Relaxed structures from a DFT study of interstitial Fe in Ta2O5 (C2/c)

They can include metastable forms and reference structures, such as a clean host or a free molecule. Learned potentials proposed many of the starting structures, and made any amorphous part.

A periodic cell (FeO50Ta20, charge +2), relaxed in r2SCAN:
71
Lattice="6.4114 -7.3006 0.0282 -7.7548 -2.4335 5.341 -5.068 -7.3006 -5.3974" pbc="T T T"
Ta -0.781 -13.413 -4.103
Ta -3.614 -10.93 -3.995
O -5.397 -6.801 -4.039
Ta -3.611 -6.165 -3.942
O -1.773 -14.944 -3.385
O -1.779 -10.071 -3.381
O 2.073 -11.764 -2.972
O -4.281 -9.452 -2.867
O -7.167 -10.018 -2.598
O -0.765 -7.561 -2.568
O -0.767 -12.431 -2.542
O -3.268 -11.817 -2.057
O 3.124 -9.371 -1.982
O -3.295 -6.922 -2.039
Ta -7.815 -8.541 -1.489
Ta -4.158 -13.395 -1.379
Ta -1.424 -10.918 -1.439
O -6.063 -7.802 -1.37
Ta -1.412 -6.062 -1.442
O -6.039 -12.691 -1.261
O 0.355 -10.236 -1.314
Ta -4.286 -8.506 -1.283
O 0.352 -5.341 -1.337
Ta 2.133 -10.925 -1.244
Ta 2.124 -6.047 -1.242
O -2.464 -14.269 -0.725
O -8.862 -11.825 -0.75
O -2.45 -9.372 -0.715
O 3.998 -6.905 -0.676
O -2.45 -4.516 -0.728
O -5.005 -14.889 -0.196
O -4.956 -10.02 -0.181
O -4.94 -5.172 -0.228
O 1.455 -2.696 -0.177
O 1.489 -7.561 -0.148
O -1.561 -11.904 0.125
O -7.836 -9.477 0.102
O -1.441 -7.023 0.126
O -1.434 -2.157 0.13
O -7.698 -14.237 0.203
Fe -5.943 -13.381 0.611
O -10.363 -10.089 0.618
O -3.946 -2.798 0.629
O -4.093 -12.599 0.697
O -3.942 -7.653 0.66
O 2.527 -5.174 0.674
Ta -8.545 -10.955 1.206
Ta -2.095 -8.524 1.239
Ta -8.501 -6.122 1.239
Ta -2.072 -3.68 1.218
O -6.761 -11.753 1.305
O -0.328 -9.253 1.305
O -6.733 -6.805 1.308
O -0.311 -4.387 1.344
Ta -4.954 -10.895 1.433
Ta 1.446 -8.567 1.399
Ta -4.95 -6.099 1.37
O -9.555 -7.65 1.947
O -3.137 -10.075 1.972
O -3.104 -5.216 1.979
O -5.675 -9.444 2.513
O 0.758 -7.034 2.472
O -5.627 -4.593 2.466
O -2.088 -7.564 2.82
O -8.536 -5.128 2.778
O -4.616 -2.084 3.321
O -4.59 -6.946 3.353
Ta -2.77 -10.917 3.934
Ta -2.794 -6.066 3.899
O -0.996 -10.223 3.999
Ta -5.637 -3.634 4.033

A periodic cell (FeO50Ta20, charge +2, atomic moments summing to 2 μB), relaxed in r2SCAN:
71
Lattice="6.4114 -7.3006 0.0282 -7.7548 -2.4335 5.341 -5.068 -7.3006 -5.3974" pbc="T T T"
Ta -0.798 -13.421 -4.114
Ta -3.618 -10.935 -3.992
O -5.414 -6.802 -4.041
Ta -3.617 -6.199 -3.914
O -1.798 -14.948 -3.376
O -1.794 -10.075 -3.384
O 2.064 -11.816 -2.895
O -4.297 -9.458 -2.861
O -0.775 -12.42 -2.562
O -7.18 -10.02 -2.582
O -0.786 -7.554 -2.562
O -3.278 -11.823 -2.042
O 3.124 -9.382 -1.973
O -3.303 -6.941 -2.017
Ta -7.832 -8.54 -1.479
Ta -4.18 -13.389 -1.369
Ta -1.43 -10.928 -1.431
O -6.079 -7.802 -1.368
Ta -1.429 -6.056 -1.431
O 0.345 -10.222 -1.311
Ta -4.307 -8.52 -1.274
O 0.334 -5.341 -1.326
O -6.06 -12.733 -1.192
Ta 2.117 -10.9 -1.193
Ta 2.099 -6.064 -1.23
O -2.489 -14.277 -0.717
O -8.871 -11.823 -0.741
O -2.467 -9.391 -0.704
O 3.965 -6.935 -0.672
O -2.461 -4.516 -0.704
O -4.986 -10.028 -0.175
O -4.963 -5.164 -0.211
O 1.439 -2.708 -0.175
O -5.011 -14.857 -0.121
O 1.456 -7.58 -0.144
O -7.809 -14.287 0.135
O -1.503 -11.918 0.122
O -7.848 -9.483 0.11
O -1.448 -7.032 0.132
O -1.439 -2.165 0.145
O -10.379 -10.103 0.627
O -4.01 -12.551 0.685
O -3.959 -7.66 0.665
O 2.475 -5.2 0.686
O -3.957 -2.799 0.655
Fe -5.963 -13.389 0.759
Ta -8.549 -10.957 1.219
Ta -2.101 -8.528 1.235
Ta -8.526 -6.115 1.242
Ta -2.073 -3.685 1.237
O -0.339 -9.266 1.32
O -6.754 -6.822 1.299
O -6.773 -11.745 1.384
Ta -4.943 -10.89 1.444
Ta 1.429 -8.564 1.418
Ta -4.984 -6.116 1.368
O -0.319 -4.396 1.373
O -3.147 -10.075 1.989
O -9.573 -7.646 1.966
O -3.116 -5.219 1.981
O -5.689 -9.445 2.518
O 0.73 -7.042 2.493
O -5.638 -4.607 2.477
O -2.097 -7.565 2.81
O -8.534 -5.128 2.787
O -4.632 -2.088 3.335
O -4.616 -6.957 3.353
Ta -2.771 -10.925 3.948
Ta -2.839 -6.075 3.874
O -1.002 -10.223 4.016
Ta -5.643 -3.644 4.04

A periodic cell (FeO50Ta20, charge +2, atomic moments summing to 3.9 μB), relaxed in r2SCAN:
71
Lattice="6.4114 -7.3006 0.0282 -7.7548 -2.4335 5.341 -5.068 -7.3006 -5.3974" pbc="T T T"
Ta -0.798 -13.423 -4.114
Ta -3.619 -10.937 -3.989
O -5.412 -6.798 -4.047
Ta -3.599 -6.236 -3.935
O -1.795 -14.948 -3.379
O -1.787 -10.083 -3.382
O 2.097 -11.85 -2.861
O -4.29 -9.451 -2.871
O -0.772 -12.423 -2.562
O -7.178 -10.021 -2.577
O -0.808 -7.553 -2.557
O -3.284 -11.831 -2.038
O 3.123 -9.376 -1.974
O -3.303 -6.938 -2.014
Ta -7.835 -8.537 -1.477
Ta -4.189 -13.4 -1.358
Ta -1.432 -10.932 -1.43
O -6.079 -7.801 -1.369
Ta -1.427 -6.047 -1.433
O 0.346 -10.237 -1.314
Ta -4.305 -8.511 -1.282
O 0.335 -5.336 -1.325
O -6.07 -12.754 -1.227
Ta 2.126 -10.908 -1.194
Ta 2.1 -6.057 -1.221
O -2.482 -14.268 -0.72
O -8.864 -11.82 -0.746
O -2.463 -9.387 -0.709
O 3.972 -6.93 -0.67
O -2.456 -4.512 -0.697
O -4.982 -10.024 -0.192
O -4.965 -5.166 -0.206
O 1.446 -2.721 -0.18
O -4.966 -14.902 -0.119
O 1.459 -7.581 -0.147
O -7.812 -14.266 0.136
O -1.521 -11.912 0.129
O -7.87 -9.47 0.111
O -1.442 -7.023 0.135
O -1.435 -2.161 0.152
O -10.384 -10.134 0.619
O -4.047 -12.554 0.694
O -3.957 -7.664 0.661
O 2.479 -5.202 0.69
O -3.951 -2.8 0.659
Fe -6.058 -13.374 0.817
Ta -8.558 -10.954 1.222
Ta -2.089 -8.523 1.223
Ta -8.54 -6.115 1.242
Ta -2.071 -3.682 1.241
O -0.333 -9.271 1.314
O -6.769 -6.823 1.294
O -6.768 -11.634 1.424
Ta -4.919 -10.852 1.441
Ta 1.433 -8.567 1.416
Ta -4.996 -6.13 1.362
O -0.319 -4.396 1.37
O -3.131 -10.072 1.987
O -9.567 -7.657 1.964
O -3.121 -5.22 1.974
O -5.665 -9.41 2.515
O 0.734 -7.048 2.498
O -5.644 -4.614 2.465
O -2.1 -7.576 2.808
O -8.541 -5.134 2.791
O -4.621 -6.953 3.349
O -4.63 -2.095 3.331
Ta -2.842 -6.075 3.847
Ta -2.772 -10.928 3.953
O -0.999 -10.235 4.015
Ta -5.64 -3.657 4.028

A periodic cell (FeO50Ta20, charge +4, atomic moments summing to 1.9 μB), relaxed in r2SCAN:
71
Lattice="6.4114 -7.3006 0.0282 -7.7548 -2.4335 5.341 -5.068 -7.3006 -5.3974" pbc="T T T"
Ta -0.813 -13.436 -4.08
O -5.413 -6.799 -4.051
Ta -3.626 -10.892 -3.999
Ta -3.602 -6.291 -3.892
O -1.798 -14.938 -3.371
O -1.786 -10.073 -3.376
O 2.02 -11.761 -3.014
O -4.288 -9.413 -2.892
O -7.188 -10.016 -2.599
O -0.797 -7.552 -2.583
O -0.791 -12.428 -2.539
O -3.303 -11.811 -2.072
O 3.105 -9.348 -1.976
O -3.327 -6.904 -2.016
Ta -7.835 -8.561 -1.482
Ta -1.415 -6.039 -1.452
Ta -4.154 -13.386 -1.42
Ta -1.445 -10.912 -1.436
O -6.095 -7.794 -1.368
O 0.338 -10.243 -1.306
Ta -4.328 -8.52 -1.27
O 0.335 -5.312 -1.317
O -6.078 -12.784 -1.163
Ta 2.125 -10.887 -1.227
Ta 2.089 -6.045 -1.184
O -2.542 -14.287 -0.713
O -8.867 -11.835 -0.742
O -2.472 -9.363 -0.716
O 3.994 -6.882 -0.674
O -2.47 -4.501 -0.729
O -4.968 -5.168 -0.258
O -4.988 -10.016 -0.191
O 1.436 -2.708 -0.205
O -5.059 -14.838 -0.09
O 1.471 -7.557 -0.136
O -1.667 -11.913 0.118
O -7.839 -9.501 0.11
O -1.443 -7 0.13
O -1.428 -2.135 0.143
O -7.649 -14.165 0.227
O -10.364 -10.115 0.602
O -3.963 -2.798 0.616
Fe -6.029 -13.447 0.662
O -4.268 -12.598 0.702
O -3.964 -7.644 0.659
O 2.543 -5.151 0.667
Ta -8.516 -10.981 1.209
Ta -2.085 -8.491 1.2
Ta -8.547 -6.126 1.244
Ta -2.053 -3.653 1.198
O -0.345 -9.276 1.287
O -6.789 -6.81 1.283
Ta -5.017 -6.107 1.32
O -6.717 -11.787 1.352
Ta 1.418 -8.592 1.411
O -0.314 -4.385 1.367
Ta -4.934 -10.766 1.488
O -3.15 -10.065 1.969
O -9.606 -7.65 1.962
O -3.096 -5.214 1.979
O -5.626 -4.603 2.436
O -5.746 -9.392 2.511
O 0.708 -7.045 2.466
O -2.1 -7.588 2.824
O -8.578 -5.116 2.772
O -4.635 -2.085 3.312
O -4.613 -6.946 3.35
Ta -2.884 -6.062 3.767
Ta -2.759 -10.895 3.944
O -0.989 -10.217 3.999
Ta -5.641 -3.659 4.012

A periodic cell (FeO50Ta20, charge +4, atomic moments summing to 3.9 μB), relaxed in r2SCAN:
71
Lattice="6.4114 -7.3006 0.0282 -7.7548 -2.4335 5.341 -5.068 -7.3006 -5.3974" pbc="T T T"
Ta -0.81 -13.447 -4.077
Ta -3.62 -10.905 -3.996
O -5.402 -6.802 -4.035
Ta -3.59 -6.313 -3.842
O -1.783 -14.944 -3.356
O -1.773 -10.078 -3.368
O 2.067 -11.844 -2.888
O -4.278 -9.423 -2.886
O -7.177 -10.019 -2.574
O -0.784 -7.565 -2.569
O -0.779 -12.43 -2.539
O -3.292 -11.818 -2.068
O 3.112 -9.356 -1.967
O -3.304 -6.936 -1.993
Ta -7.838 -8.553 -1.462
Ta -4.186 -13.359 -1.412
Ta -1.427 -10.919 -1.43
O -6.088 -7.806 -1.351
Ta -1.396 -6.031 -1.433
O -6.076 -12.757 -1.313
O 0.35 -10.245 -1.303
Ta -4.325 -8.545 -1.255
O 0.355 -5.32 -1.309
Ta 2.139 -10.9 -1.191
Ta 2.115 -6.046 -1.186
O -2.565 -14.303 -0.689
O -8.857 -11.84 -0.743
O -2.463 -9.378 -0.704
O 4.007 -6.894 -0.667
O -2.447 -4.508 -0.705
O -4.983 -10.04 -0.185
O -4.966 -5.17 -0.221
O 1.451 -2.711 -0.197
O 1.49 -7.564 -0.125
O -5.107 -14.807 -0.032
O -1.65 -11.927 0.121
O -7.824 -9.508 0.125
O -1.421 -7.005 0.143
O -7.67 -14.167 0.225
O -1.413 -2.136 0.161
O -10.35 -10.12 0.614
O -4.259 -12.588 0.704
O -3.955 -7.663 0.663
O 2.547 -5.164 0.675
O -3.94 -2.804 0.652
Fe -6.078 -13.454 0.755
Ta -8.536 -10.97 1.216
Ta -2.066 -8.49 1.204
Ta -8.546 -6.137 1.242
Ta -2.043 -3.647 1.224
O -6.706 -11.81 1.332
O -0.331 -9.288 1.294
O -6.796 -6.832 1.288
Ta -5.02 -6.136 1.336
Ta 1.426 -8.591 1.421
O -0.302 -4.389 1.357
Ta -4.891 -10.768 1.505
O -3.131 -10.077 1.977
O -9.591 -7.671 1.975
O -3.1 -5.22 1.967
O -5.631 -4.621 2.444
O -5.742 -9.41 2.517
O 0.727 -7.067 2.495
O -2.107 -7.614 2.834
O -8.577 -5.128 2.777
O -4.605 -6.957 3.343
O -4.621 -2.097 3.327
Ta -2.845 -6.037 3.745
Ta -2.741 -10.91 3.956
O -0.977 -10.224 4.011
Ta -5.629 -3.671 4.01

A periodic cell (FeO50Ta20, atomic moments summing to 2.2 μB), relaxed in r2SCAN:
71
Lattice="6.4114 -7.3006 0.0282 -7.7548 -2.4335 5.341 -5.068 -7.3006 -5.3974" pbc="T T T"
Ta -0.792 -13.409 -4.119
O -5.416 -6.814 -4.054
Ta -3.63 -10.959 -3.98
Ta -3.642 -6.137 -3.927
O -1.783 -14.949 -3.384
O -1.808 -10.085 -3.381
O -4.305 -9.47 -2.862
O 2.095 -11.874 -2.819
O -7.178 -10.013 -2.585
O -0.765 -12.436 -2.549
O -0.8 -7.558 -2.54
O -3.27 -11.81 -2.026
O 3.14 -9.38 -1.966
O -3.299 -6.965 -2.011
Ta -7.842 -8.517 -1.471
O -6.078 -12.655 -1.412
Ta -1.443 -10.945 -1.426
O -6.07 -7.81 -1.361
Ta -1.449 -6.068 -1.415
Ta -4.229 -13.37 -1.297
O 0.331 -10.211 -1.34
Ta -4.305 -8.539 -1.266
Ta 2.105 -6.071 -1.265
O 0.324 -5.362 -1.332
Ta 2.101 -10.893 -1.201
O -2.436 -14.261 -0.717
O -8.89 -11.824 -0.745
O -2.452 -9.393 -0.696
O 3.967 -6.935 -0.674
O -2.462 -4.517 -0.699
O -4.968 -14.918 -0.2
O -4.957 -10.051 -0.183
O -4.97 -5.147 -0.182
O 1.434 -2.711 -0.159
O 1.457 -7.575 -0.139
O -1.446 -11.915 0.137
O -7.885 -9.453 0.109
O -1.455 -7.036 0.149
O -1.446 -2.161 0.137
O -7.796 -14.292 0.158
O -10.406 -10.101 0.622
Fe -5.943 -13.28 0.706
O -3.901 -12.587 0.693
O -3.955 -7.665 0.67
O 2.476 -5.205 0.694
O -3.959 -2.788 0.669
Ta -8.62 -10.933 1.224
Ta -8.499 -6.132 1.246
Ta -2.098 -3.674 1.24
O -6.852 -11.64 1.32
O -0.342 -9.259 1.331
Ta -2.118 -8.552 1.258
O -6.725 -6.845 1.311
O -0.334 -4.389 1.337
Ta -4.974 -10.984 1.425
Ta 1.42 -8.524 1.44
Ta -4.964 -6.115 1.388
O -3.125 -10.094 1.989
O -9.556 -7.653 1.962
O -3.134 -5.216 1.975
O -5.68 -9.477 2.529
O 0.755 -7.043 2.52
O -5.651 -4.607 2.491
O -2.12 -7.581 2.829
O -8.508 -5.145 2.8
O -4.628 -6.958 3.349
O -4.626 -2.097 3.341
Ta -2.781 -10.928 3.931
Ta -2.801 -6.052 3.896
O -1.01 -10.221 4.013
Ta -5.651 -3.639 4.056

A periodic cell (FeO50Ta20, charge +1, atomic moments summing to 3 μB), relaxed in r2SCAN:
71
Lattice="6.4114 -7.3006 0.0282 -7.7548 -2.4335 5.341 -5.068 -7.3006 -5.3974" pbc="T T T"
Ta -0.778 -13.417 -4.116
Ta -3.614 -10.951 -3.995
O -5.394 -6.802 -4.05
Ta -3.599 -6.186 -3.942
O -1.772 -14.957 -3.39
O -1.772 -10.079 -3.395
O 2.086 -11.822 -2.908
O -4.275 -9.452 -2.875
O -0.761 -12.431 -2.556
O -7.164 -10.018 -2.588
O -0.801 -7.552 -2.559
O -3.26 -11.808 -2.043
O 3.144 -9.383 -1.995
O -3.294 -6.93 -2.024
Ta -7.827 -8.525 -1.481
O -6.043 -12.68 -1.409
Ta -1.417 -10.928 -1.435
O -6.061 -7.806 -1.377
Ta -1.413 -6.048 -1.435
Ta -4.189 -13.368 -1.331
O 0.358 -10.225 -1.327
Ta -4.286 -8.51 -1.29
Ta 2.128 -6.054 -1.251
O 0.349 -5.343 -1.344
Ta 2.131 -10.922 -1.243
O -2.438 -14.265 -0.722
O -8.861 -11.811 -0.748
O -2.445 -9.381 -0.714
O 3.977 -6.937 -0.679
O -2.448 -4.51 -0.72
O -4.961 -14.901 -0.155
O -4.964 -10.028 -0.203
O 1.465 -7.568 -0.153
O -4.948 -5.162 -0.215
O 1.463 -2.709 -0.175
O -7.82 -14.306 0.13
O -1.467 -11.904 0.126
O -7.851 -9.47 0.103
O -1.435 -7.019 0.133
O -1.43 -2.156 0.135
Fe -6.053 -13.282 0.612
O -10.375 -10.108 0.621
O -3.941 -2.792 0.644
O -3.952 -12.551 0.675
O -3.944 -7.661 0.653
O 2.484 -5.205 0.689
Ta -8.56 -10.948 1.215
Ta -2.085 -8.524 1.236
Ta -8.506 -6.114 1.233
Ta -2.086 -3.672 1.232
O -0.324 -9.257 1.316
O -6.734 -6.825 1.289
O -0.317 -4.378 1.326
O -6.773 -11.64 1.417
Ta -4.916 -10.895 1.415
Ta 1.446 -8.546 1.41
Ta -4.965 -6.116 1.365
O -3.113 -10.075 1.975
O -9.548 -7.647 1.955
O -3.125 -5.213 1.958
O -5.644 -9.429 2.509
O 0.779 -7.057 2.52
O -5.64 -4.603 2.467
O -2.1 -7.573 2.813
O -8.509 -5.136 2.788
O -4.616 -6.944 3.337
O -4.61 -2.1 3.332
Ta -2.768 -10.929 3.935
Ta -2.805 -6.049 3.872
O -0.995 -10.224 4.009
Ta -5.637 -3.643 4.029

A periodic cell (FeO50Ta20, charge +3, atomic moments summing to 4.8 μB), relaxed in r2SCAN:
71
Lattice="6.4114 -7.3006 0.0282 -7.7548 -2.4335 5.341 -5.068 -7.3006 -5.3974" pbc="T T T"
Ta -0.799 -13.448 -4.109
O -5.386 -6.775 -4.056
Ta -3.601 -10.924 -4.002
Ta -3.555 -6.277 -3.916
O -1.782 -14.953 -3.379
O -1.753 -10.074 -3.399
O 2.08 -11.832 -2.897
O -4.261 -9.426 -2.897
O -0.764 -12.418 -2.577
O -7.165 -10.015 -2.582
O -0.773 -7.552 -2.575
O -3.276 -11.815 -2.053
O 3.143 -9.36 -1.981
O -3.284 -6.921 -2.019
Ta -7.825 -8.534 -1.476
Ta -4.182 -13.37 -1.367
Ta -1.414 -10.918 -1.444
O -6.069 -7.793 -1.385
Ta -1.397 -6.025 -1.449
O 0.366 -10.227 -1.341
Ta -4.299 -8.511 -1.291
O 0.36 -5.319 -1.335
O -6.081 -12.778 -1.228
Ta 2.15 -10.887 -1.203
Ta 2.115 -6.059 -1.215
O -8.838 -11.823 -0.757
O -2.501 -14.272 -0.718
O -2.444 -9.372 -0.725
O 3.994 -6.919 -0.682
O -2.437 -4.498 -0.715
O -4.961 -10.01 -0.205
O -4.955 -5.156 -0.233
O 1.469 -2.719 -0.199
O -4.997 -14.843 -0.068
O 1.474 -7.571 -0.144
O -7.798 -14.254 0.131
O -1.53 -11.904 0.113
O -7.828 -9.476 0.111
O -1.411 -7.001 0.124
O -1.405 -2.138 0.153
O -10.337 -10.131 0.602
O -3.942 -7.65 0.644
O -3.936 -2.791 0.643
O -4.082 -12.533 0.689
O 2.506 -5.196 0.677
Fe -6.191 -13.487 0.784
Ta -8.507 -10.956 1.21
Ta -2.06 -8.493 1.189
Ta -8.549 -6.095 1.226
Ta -2.045 -3.653 1.224
O -6.688 -11.712 1.332
O -0.321 -9.276 1.295
O -6.782 -6.816 1.263
Ta -5.013 -6.129 1.323
Ta -4.858 -10.799 1.449
Ta 1.437 -8.569 1.418
O -0.299 -4.383 1.362
O -3.101 -10.063 1.972
O -9.563 -7.653 1.962
O -3.099 -5.213 1.953
O -5.62 -4.615 2.442
O -5.682 -9.416 2.505
O 0.746 -7.051 2.507
O -2.086 -7.585 2.799
O -8.533 -5.121 2.78
O -4.61 -6.956 3.326
O -4.61 -2.094 3.323
Ta -2.855 -6.054 3.757
Ta -2.736 -10.913 3.948
O -0.966 -10.223 4.013
Ta -5.616 -3.666 4.009

A periodic cell (FeO50Ta20, charge +6), relaxed in r2SCAN:
71
Lattice="6.4114 -7.3006 0.0282 -7.7548 -2.4335 5.341 -5.068 -7.3006 -5.3974" pbc="T T T"
Ta -0.858 -13.487 -4.075
O -5.41 -6.772 -4.108
Ta -3.609 -10.874 -4.007
Ta -3.578 -6.379 -3.846
O -1.768 -10.073 -3.369
O -1.809 -14.943 -3.335
O 1.984 -11.751 -3.055
O -4.267 -9.387 -2.916
O -0.748 -12.411 -2.565
O -7.186 -10.02 -2.59
O -0.821 -7.518 -2.593
O -3.279 -11.811 -2.093
O 3.116 -9.369 -1.999
O -3.347 -6.9 -1.99
Ta -7.839 -8.576 -1.463
Ta -4.164 -13.344 -1.42
Ta -1.439 -10.893 -1.437
O -6.102 -7.796 -1.372
Ta -1.411 -6.027 -1.419
O 0.344 -10.225 -1.312
Ta -4.349 -8.554 -1.255
O 0.335 -5.3 -1.315
O -6.086 -12.807 -1.154
Ta 2.089 -6.037 -1.194
Ta 2.125 -10.848 -1.14
O -2.59 -14.306 -0.691
O -8.837 -11.853 -0.732
O -2.466 -9.363 -0.709
O 4.007 -6.87 -0.672
O -2.472 -4.486 -0.717
O -4.99 -5.178 -0.286
O -4.996 -10.047 -0.21
O 1.453 -2.721 -0.232
O 1.488 -7.532 -0.108
O -5.084 -14.82 -0.027
O -1.687 -11.933 0.103
O -7.822 -9.512 0.129
O -1.416 -2.107 0.139
O -1.439 -6.986 0.157
O -7.614 -14.121 0.285
O -10.347 -10.139 0.586
O -3.97 -2.782 0.62
Fe -6.068 -13.499 0.68
O -4.307 -12.602 0.686
O -3.969 -7.656 0.659
O 2.583 -5.137 0.66
Ta -8.488 -10.986 1.217
Ta -2.093 -8.481 1.203
Ta -8.549 -6.122 1.237
Ta -2.004 -3.613 1.187
O -0.36 -9.29 1.278
O -6.814 -6.847 1.271
Ta -5.056 -6.131 1.287
O -6.696 -11.824 1.355
Ta 1.374 -8.576 1.436
O -0.293 -4.38 1.375
Ta -4.933 -10.766 1.492
O -3.079 -5.21 1.938
O -3.155 -10.067 1.971
O -9.681 -7.625 1.976
O -5.607 -4.617 2.408
O -5.763 -9.405 2.515
O 0.68 -7.05 2.492
O -8.571 -5.111 2.766
O -2.091 -7.612 2.858
O -4.597 -6.94 3.333
O -4.63 -2.095 3.309
Ta -2.875 -6.01 3.656
Ta -2.726 -10.877 3.921
O -0.964 -10.211 3.989
Ta -5.629 -3.682 3.992

A periodic cell (FeO50Ta20, charge +6, atomic moments summing to 3.7 μB), relaxed in r2SCAN:
71
Lattice="6.4114 -7.3006 0.0282 -7.7548 -2.4335 5.341 -5.068 -7.3006 -5.3974" pbc="T T T"
Ta -0.811 -13.46 -4.063
Ta -3.618 -10.906 -3.996
O -5.403 -6.805 -4.038
Ta -3.583 -6.345 -3.864
O -1.777 -10.077 -3.359
O -1.795 -14.945 -3.339
O 1.979 -11.747 -3.043
O -4.268 -9.415 -2.898
O -7.175 -10.018 -2.587
O -0.796 -7.551 -2.588
O -0.782 -12.426 -2.53
O -3.29 -11.815 -2.07
O 3.124 -9.365 -1.975
O -3.326 -6.91 -2.001
Ta -7.815 -8.555 -1.47
Ta -4.133 -13.369 -1.4
Ta -1.426 -10.924 -1.419
O -6.082 -7.797 -1.351
Ta -1.399 -6.036 -1.447
O 0.351 -10.232 -1.311
Ta -4.323 -8.546 -1.258
O 0.344 -5.311 -1.315
Ta 2.131 -10.864 -1.166
Ta 2.091 -6.059 -1.173
O -6.077 -12.802 -1.11
O -2.555 -14.311 -0.688
O -8.862 -11.855 -0.722
O -2.465 -9.376 -0.7
O 4.009 -6.891 -0.658
O -2.466 -4.511 -0.704
O -4.968 -5.174 -0.262
O -4.982 -10.034 -0.186
O 1.444 -2.725 -0.21
O 1.482 -7.552 -0.109
O -5.091 -14.821 -0.048
O -1.667 -11.932 0.13
O -7.814 -9.526 0.118
O -1.426 -7.011 0.133
O -1.405 -2.144 0.157
O -7.648 -14.162 0.262
O -10.346 -10.132 0.596
O -3.954 -2.794 0.62
Fe -6.045 -13.459 0.693
O -4.249 -12.599 0.705
O -3.948 -7.65 0.666
O 2.566 -5.151 0.671
Ta -8.504 -10.987 1.208
Ta -2.065 -8.494 1.199
Ta -2.016 -3.653 1.205
O -6.687 -11.825 1.331
O -0.334 -9.297 1.287
O -6.797 -6.837 1.286
Ta -8.55 -6.131 1.264
Ta -5.038 -6.13 1.313
Ta 1.406 -8.583 1.44
O -0.299 -4.412 1.39
Ta -4.893 -10.762 1.509
O -3.129 -10.066 1.988
O -9.634 -7.651 1.983
O -3.084 -5.211 1.996
O -5.613 -4.62 2.431
O -5.745 -9.416 2.525
O 0.7 -7.066 2.507
O -2.077 -7.597 2.839
O -8.563 -5.12 2.79
O -4.605 -6.958 3.345
O -4.611 -2.11 3.319
Ta -2.892 -6.081 3.741
Ta -2.732 -10.89 3.953
O -0.97 -10.208 4.011
Ta -5.641 -3.684 4.012

A periodic cell (FeO50Ta20, charge +5, atomic moments summing to 2.9 μB), relaxed in r2SCAN:
71
Lattice="6.4114 -7.3006 0.0282 -7.7548 -2.4335 5.341 -5.068 -7.3006 -5.3974" pbc="T T T"
Ta -0.823 -13.453 -4.068
O -5.407 -6.79 -4.054
Ta -3.619 -10.889 -4.008
Ta -3.588 -6.332 -3.875
O -1.801 -14.944 -3.358
O -1.778 -10.075 -3.376
O 1.975 -11.737 -3.054
O -4.276 -9.405 -2.904
O -7.185 -10.025 -2.593
O -0.81 -7.548 -2.59
O -0.792 -12.429 -2.534
O -3.3 -11.804 -2.078
O 3.109 -9.352 -1.986
O -3.34 -6.894 -2.011
Ta -7.832 -8.569 -1.478
Ta -4.138 -13.367 -1.416
Ta -1.439 -10.911 -1.435
O -6.094 -7.802 -1.366
Ta -1.41 -6.027 -1.448
O 0.345 -10.233 -1.325
Ta -4.331 -8.537 -1.268
O 0.338 -5.308 -1.319
Ta 2.131 -10.858 -1.181
Ta 2.088 -6.054 -1.179
O -6.083 -12.795 -1.125
O -2.561 -14.298 -0.703
O -8.861 -11.843 -0.744
O -2.467 -9.361 -0.714
O 4 -6.881 -0.67
O -2.47 -4.495 -0.728
O -4.977 -5.173 -0.283
O -4.986 -10.031 -0.199
O 1.443 -2.714 -0.219
O -5.095 -14.811 -0.06
O 1.472 -7.555 -0.125
O -1.679 -11.918 0.117
O -7.83 -9.512 0.116
O -1.437 -6.988 0.133
O -1.424 -2.129 0.151
O -7.653 -14.149 0.25
O -10.358 -10.125 0.591
O -3.97 -2.796 0.614
Fe -6.052 -13.441 0.677
O -4.27 -12.589 0.697
O -3.962 -7.649 0.656
O 2.555 -5.15 0.665
Ta -8.525 -10.979 1.205
Ta -2.077 -8.475 1.194
Ta -8.546 -6.124 1.249
Ta -2.032 -3.648 1.199
O -6.697 -11.811 1.319
O -0.346 -9.28 1.282
O -6.798 -6.823 1.275
Ta -5.031 -6.116 1.294
Ta 1.404 -8.582 1.429
O -0.305 -4.389 1.373
Ta -4.902 -10.746 1.497
O -3.139 -10.058 1.975
O -9.637 -7.642 1.966
O -3.092 -5.217 1.971
O -5.622 -4.609 2.413
O -5.757 -9.401 2.512
O 0.698 -7.043 2.483
O -2.088 -7.59 2.834
O -8.574 -5.114 2.776
O -4.616 -6.95 3.341
O -4.632 -2.092 3.312
Ta -2.909 -6.062 3.728
Ta -2.743 -10.889 3.949
O -0.977 -10.213 4.001
Ta -5.638 -3.675 3.992
